Relaxed structures from a DFT study of the aqueous cleavage of the Si-N bond of Si(NH2)(OH)2-N(SiH3)2 (a cluster model of silicon nitride) by H3PO4; 3 further explicit waters

They can include metastable forms and fragments. Learned potentials proposed many of the starting structures.

The reactants' complex (19 H, 2 N, 9 O, 1 P and 3 Si atoms, singlet), relaxed in B3LYP-D4 in a continuum of water:
34
pbc="F F F"
N 1.549 -0.157 -1.246
Si 0.852 1.041 -0.04
O -0.617 1.372 -0.613
O 0.966 0.284 1.38
N 1.773 2.469 -0.055
Si 1.132 3.925 -0.804
Si 3.353 2.517 0.708
O -2.258 -0.618 -0.938
P -1.762 -2.004 -1.286
O -2.574 -3.094 -0.468
O -2.128 -2.363 -2.802
O -0.276 -2.228 -1.154
O 0.523 -2.334 1.431
O -2.97 -0.132 1.681
O -2.168 -2.734 2.094
H 0.91 -0.995 -1.314
H 1.63 0.237 -2.192
H -1.274 0.623 -0.769
H 0.825 -0.703 1.463
H 0.858 3.705 -2.244
H 2.173 4.969 -0.651
H -0.109 4.378 -0.136
H 3.29 3.146 2.05
H 3.844 1.126 0.839
H 4.284 3.296 -0.14
H -2.457 -3.009 0.538
H 2.482 -0.504 -0.989
H -3.042 -2.152 -3.057
H 1.278 -2.915 1.614
H 0.304 -2.45 0.47
H -2.79 -0.259 0.718
H -3.925 0.016 1.743
H -2.486 -1.798 2.116
H -1.189 -2.656 2.054

The products' complex (19 H, 2 N, 9 O, 1 P and 3 Si atoms, singlet), relaxed in B3LYP-D4 in a continuum of water:
34
pbc="F F F"
N 0.473 0.887 -1.526
Si -0.359 1.72 -0.148
O 0.673 2.761 0.5
O -1.692 2.413 -0.74
N -1.087 -1.652 -1.905
Si -2.727 -1.249 -2.328
Si -0.014 -2.665 -2.829
O -0.831 -2.004 1.022
P -0.288 -0.772 1.659
O -0.83 0.506 0.811
O 1.21 -0.627 1.776
O -0.987 -0.561 3.063
O 2.715 -0.408 -0.469
O 1.999 1.8 2.56
O -0.133 1.6 4.305
H 0.664 1.501 -2.328
H -0.103 0.082 -1.865
H 1.256 2.485 1.271
H -1.676 3.302 -1.127
H -2.741 -0.785 -3.737
H -3.195 -0.168 -1.43
H -3.665 -2.396 -2.206
H 1.383 -2.416 -2.395
H -0.17 -2.309 -4.26
H -0.296 -4.116 -2.668
H 1.391 0.461 -1.222
H 2.948 1.946 2.693
H -0.978 -1.795 -0.883
H 2.238 -0.603 0.377
H -0.665 0.249 3.575
H 2.774 -1.26 -0.927
H 1.879 0.839 2.33
H 0.126 1.441 5.226
H 0.707 1.792 3.827

An intermediate (19 H, 2 N, 9 O, 1 P and 3 Si atoms, singlet), relaxed in B3LYP-D4 in a continuum of water:
34
pbc="F F F"
N -2.067 -0.598 -2.7
Si -0.58 -0.205 -1.452
O 0.226 0.341 -2.796
O -0.631 -1.814 -1.065
N -1.535 0.932 -0.527
Si -0.793 2.429 -0.023
Si -3.146 0.632 0.05
O 2.819 0.609 -1.871
P 2.397 0.21 -0.499
O 0.857 0.111 -0.33
O 2.929 1.256 0.544
O 2.991 -1.194 -0.083
O 1.13 -2.727 0.943
O 2.443 0.765 3.043
O 0.182 -0.587 2.336
H -2.855 -1.108 -2.289
H -1.724 -1.188 -3.464
H 1.175 0.558 -2.666
H 0.003 -2.146 -0.396
H 0.188 2.9 -1.026
H -1.879 3.439 0.093
H -0.133 2.346 1.303
H -3.403 -0.828 0.074
H -3.287 1.178 1.423
H -4.186 1.266 -0.803
H -2.446 0.248 -3.137
H 3.082 0.151 3.436
H 0.75 -2.201 1.684
H 1.286 -3.625 1.274
H -0.711 -0.402 2.665
H 2.332 -1.835 0.332
H 2.768 1.047 1.528
H 0.219 -0.213 1.43
H 1.6 0.254 2.967

An intermediate (19 H, 2 N, 9 O, 1 P and 3 Si atoms, singlet), relaxed in B3LYP-D4 in a continuum of water:
34
pbc="F F F"
N -0.26 -1.09 -2.353
Si 0.749 -0.425 -0.832
O 2.15 -1.141 -1.331
O 0.448 1.139 -1.197
N 1.778 0.189 0.773
Si 2.559 1.795 0.514
Si 2.859 -1.064 1.486
O -0.716 0.184 2.139
P -1.208 -1.046 1.427
O -0.844 -2.28 2.387
O -2.642 -1.115 1.002
O -0.284 -1.294 0.15
O -3.042 -0.507 -1.589
O -1.829 2.535 1.294
O -2.011 2.037 -1.41
H -0.199 -2.108 -2.46
H -1.267 -0.877 -2.242
H 2.162 -1.673 -2.139
H -2.65 2.653 1.795
H 3.172 1.837 -0.826
H 3.635 1.891 1.534
H 1.575 2.865 0.747
H 4.173 -0.965 0.82
H 2.999 -0.745 2.925
H 2.249 -2.395 1.321
H -1.204 -3.134 2.091
H 0.042 -0.68 -3.243
H -2.988 -0.781 -0.635
H -2.508 1.192 -1.512
H -3.918 -0.774 -1.904
H 1.005 0.358 1.455
H -1.439 1.691 1.635
H -0.481 1.477 -1.377
H -2.066 2.251 -0.447

A reactant or product on its own (6 H, 1 N, 6 O, 1 P and 1 Si atoms, singlet), relaxed in B3LYP-D4 in a continuum of water:
15
pbc="F F F"
N -0.24 -1.268 -1.257
Si 0.043 -0.955 0.51
O 1.049 -2.046 1.131
O -1.443 -1.109 1.11
O 0.679 0.535 0.542
P 0.376 1.908 -0.301
O -0.223 1.485 -1.607
O 1.608 2.736 -0.246
O -0.819 2.575 0.542
H -0.373 -0.328 -1.708
H -1.067 -1.847 -1.457
H 0.561 -1.715 -1.726
H -1.633 -1.012 2.056
H 2.013 -1.965 1.045
H -0.531 3.006 1.365
